Relaxed structures: Fm-3m LiI(100) on Cmcm CaSO4(010)

5 cells of LiI(100) on 2 of CaSO4(010), with [031] along [10-1]; the film is strained by +4.4% and +4.0% in the plane and −2.5% along its normal. The learned potential PET-MAD placed the film on the substrate, for up to three pairs of terminations. DFT then relaxed up to 6 Å on each side of the interface, with the rest of the substrate held and the rest of the film rigid, and the same atoms of each slab alone.

The interface (24 Ca, 35 I, 35 Li, 96 O and 24 S atoms), relaxed in r2SCAN+rVV10:
214
Lattice="6.9452 6.9712 0 -6.9452 6.9712 0 0 0 51.2" pbc="T T F"
O -4.704 8.713 6.687
O -2.249 8.717 6.678
O 2.242 8.713 6.687
O 4.696 8.717 6.678
S -3.473 8.713 7.484
S 3.472 8.713 7.484
Ca -0.003 1.737 7.565
Ca -0.003 8.708 7.565
O 0.01 4.022 7.772
O 0 6.422 7.768
O 0.01 10.993 7.772
O 0 13.393 7.768
O -3.467 7.513 8.389
O 3.478 7.513 8.389
O -3.47 9.911 8.392
O 3.475 9.911 8.392
S 0.001 5.223 8.615
S 0.001 12.194 8.615
Ca -3.475 5.225 8.883
Ca 3.47 5.225 8.883
O -1.192 5.22 9.515
O 1.187 5.23 9.525
O -1.192 12.192 9.515
O 1.187 12.201 9.525
O -1.188 1.74 9.761
O 1.19 1.741 9.76
O -1.188 8.712 9.761
O 1.19 8.712 9.76
S 0.001 1.741 10.637
Ca -3.473 8.712 10.569
S 0.001 8.713 10.637
Ca 3.472 8.712 10.569
O -3.472 4.044 10.971
O 3.473 4.044 10.971
O -3.473 6.409 10.968
O 3.473 6.409 10.968
O 0.001 0.558 11.523
O 0.002 2.925 11.522
O 0.001 7.529 11.523
O 0.002 9.896 11.522
Ca 0 5.228 11.815
Ca 0 12.199 11.815
S -3.473 5.227 11.861
S 3.473 5.227 11.861
O -4.661 5.228 12.727
O -2.284 5.228 12.727
O 2.284 5.228 12.727
O 4.661 5.228 12.727
O -4.661 8.714 12.861
O -2.284 8.714 12.861
O 2.284 8.714 12.861
O 4.661 8.714 12.861
Ca 0 1.743 13.717
S -3.473 8.714 13.734
Ca 0 8.714 13.717
S 3.473 8.714 13.734
O 0 4.049 14.06
O 0 6.408 14.06
O 0 11.02 14.06
O 0 13.379 14.06
O -3.473 7.534 14.618
O 3.473 7.535 14.618
O -3.473 9.894 14.618
O 3.473 9.894 14.618
S 0 5.228 14.944
S 0 12.2 14.944
Ca -3.473 5.228 14.961
Ca 3.473 5.228 14.961
O -1.188 5.228 15.817
O 1.188 5.228 15.817
O -1.188 12.2 15.817
O 1.188 12.2 15.817
O -1.188 1.743 15.951
O 1.188 1.743 15.951
O -1.188 8.714 15.951
O 1.188 8.714 15.951
S 0 1.743 16.824
Ca -3.473 8.714 16.807
S 0 8.714 16.824
Ca 3.473 8.714 16.807
O -3.473 4.049 17.15
O 3.473 4.049 17.15
O -3.473 6.408 17.15
O 3.473 6.408 17.15
O 0 0.563 17.708
O 0 2.922 17.708
O 0 7.535 17.708
O 0 9.894 17.708
S -3.473 5.228 18.034
S 3.473 5.228 18.034
Ca 0 5.228 18.051
Ca 0 12.2 18.051
O -4.661 5.228 18.907
O -2.284 5.228 18.907
O 2.284 5.228 18.907
O 4.661 5.228 18.907
O -4.661 8.714 19.041
O -2.284 8.714 19.041
O 2.284 8.714 19.041
O 4.661 8.714 19.041
Ca 0 1.745 19.92
S -3.472 8.715 19.916
Ca 0 8.715 19.93
S 3.472 8.713 19.916
O -0.008 4.053 20.247
O 0.02 6.418 20.2
O -0.024 11.012 20.197
O 0.006 13.379 20.243
O -3.476 7.533 20.804
O 3.475 7.53 20.805
O -3.475 9.897 20.805
O 3.476 9.895 20.805
Ca -3.472 5.228 21.139
S 0.003 5.255 21.109
S -0.007 12.177 21.104
Ca 3.469 5.227 21.163
O -1.189 5.288 21.98
O 1.191 5.256 21.989
O 1.186 12.143 21.975
O -1.194 12.177 21.985
O -1.187 1.732 22.206
O 1.187 1.759 22.203
O -1.196 8.708 22.178
O 1.192 8.732 22.181
Ca -3.471 8.715 22.959
Ca 3.469 8.708 22.959
S 0.001 1.746 23.092
S -0.003 8.717 23.079
O -3.23 4.063 23.303
O 3.307 4.05 23.347
O -3.716 6.393 23.305
O 3.614 6.394 23.348
O 0.009 7.507 23.907
O -0.018 9.923 23.915
O 0.017 0.568 23.985
O -0.013 2.925 23.984
S -3.471 5.228 24.192
Ca -0.012 5.232 24.178
S 3.467 5.221 24.247
Ca 0.02 12.202 24.16
O -4.651 4.951 25.034
O -2.287 5.505 25.029
O 4.68 5.045 25.077
O 2.269 5.392 25.1
Li -0.022 1.748 25.827
I 3.914 8.592 26.093
I -3.905 8.821 26.12
Li -2.083 6.679 26.735
Li 2.102 10.729 26.713
Li -1.877 10.896 26.747
Li 1.915 6.449 26.87
I 0.024 8.696 27.138
I -0.237 4.434 27.245
I 0.193 12.956 27.209
I 2.871 10.27 29.84
I 1.829 6.172 29.933
I -2.713 7.138 29.874
Li -1.411 4.395 29.998
Li -0.075 8.542 29.974
Li 1.016 12.76 30.045
I 0.059 1.693 30.117
I -1.511 11.169 30.087
Li 4.161 7.717 30.183
Li -4.045 9.712 30.182
Li 0.077 1.688 32.929
I 2.855 3.083 32.929
I -1.312 4.477 32.929
I -5.479 5.871 32.929
Li 1.466 5.871 32.929
Li -2.701 7.265 32.929
I 4.244 7.266 32.929
I 0.077 8.66 32.929
Li 2.855 10.054 32.929
Li -1.312 11.448 32.929
I 0.077 1.688 35.84
Li 2.855 3.083 35.84
Li -1.312 4.477 35.84
Li -5.479 5.871 35.84
I 1.466 5.871 35.84
I -2.701 7.265 35.84
Li 4.244 7.266 35.84
Li 0.077 8.66 35.84
I 2.855 10.054 35.84
I -1.312 11.448 35.84
Li 0.077 1.688 38.75
I 2.855 3.083 38.75
I -1.312 4.477 38.75
I -5.479 5.871 38.75
Li 1.466 5.871 38.75
Li -2.701 7.265 38.75
I 4.244 7.266 38.75
I 0.077 8.66 38.75
Li 2.855 10.054 38.75
Li -1.312 11.448 38.75
I 0.075 1.688 41.6
I 1.464 5.87 41.6
I -2.703 7.264 41.6
I 2.853 10.053 41.6
I -1.314 11.447 41.6
Li 2.874 3.099 41.709
Li -1.294 4.493 41.709
Li -5.461 5.887 41.709
Li 4.263 7.282 41.709
Li 0.095 8.676 41.709
Li 0.08 1.7 44.357
Li 1.469 5.883 44.357
Li -2.698 7.277 44.357
Li 2.858 10.066 44.357
Li -1.309 11.46 44.357
I 2.857 3.082 44.585
I -1.31 4.477 44.585
I -5.477 5.871 44.585
I 4.246 7.265 44.585
I 0.079 8.659 44.585

The strained slab of Fm-3m LiI(100) alone (35 I and 35 Li atoms), relaxed in r2SCAN+rVV10:
70
Lattice="6.9452 6.9712 0 -6.9452 6.9712 0 0 0 30.72" pbc="T T F"
I 2.884 3.098 6.618
I -1.321 4.484 6.608
I -5.499 5.835 6.612
I 4.254 7.28 6.624
I 0.114 8.697 6.611
Li -0.302 1.841 6.886
Li 1.065 6.052 6.885
Li -3.155 7.407 6.897
Li 2.593 10.144 6.873
Li -1.612 11.593 6.872
Li 2.819 3.177 9.502
Li -1.351 4.528 9.503
Li -5.533 5.911 9.497
Li 4.212 7.315 9.511
Li 0.038 8.703 9.479
I 0.115 1.689 9.603
I 1.487 5.874 9.604
I -2.66 7.258 9.601
I 2.881 10.053 9.611
I -1.295 11.452 9.611
Li 0.082 1.698 12.457
I 2.86 3.092 12.457
I -1.307 4.486 12.457
I -5.475 5.88 12.457
Li 1.471 5.88 12.457
Li -2.697 7.275 12.457
I 4.249 7.275 12.457
I 0.081 8.669 12.457
Li 2.86 10.063 12.457
Li -1.308 11.457 12.457
I 0.082 1.698 15.367
Li 2.86 3.092 15.367
Li -1.307 4.486 15.367
Li -5.475 5.88 15.367
I 1.471 5.88 15.367
I -2.697 7.275 15.367
Li 4.249 7.275 15.367
Li 0.081 8.669 15.367
I 2.86 10.063 15.367
I -1.308 11.457 15.367
Li 0.082 1.698 18.276
I 2.86 3.092 18.276
I -1.307 4.486 18.276
I -5.475 5.88 18.276
Li 1.471 5.88 18.276
Li -2.697 7.275 18.276
I 4.249 7.275 18.276
I 0.081 8.669 18.276
Li 2.86 10.063 18.276
Li -1.308 11.457 18.276
I 0.08 1.697 21.128
I 1.469 5.879 21.128
I -2.698 7.274 21.128
I 2.858 10.062 21.128
I -1.309 11.456 21.128
Li 2.878 3.108 21.236
Li -1.289 4.502 21.236
Li -5.456 5.896 21.236
Li 4.267 7.291 21.236
Li 0.1 8.685 21.236
Li 0.084 1.709 23.884
Li 1.473 5.892 23.884
Li -2.694 7.286 23.884
Li 2.863 10.075 23.884
Li -1.305 11.469 23.884
I 2.862 3.092 24.112
I -1.305 4.486 24.112
I -5.472 5.88 24.112
I 4.251 7.274 24.112
I 0.084 8.669 24.112
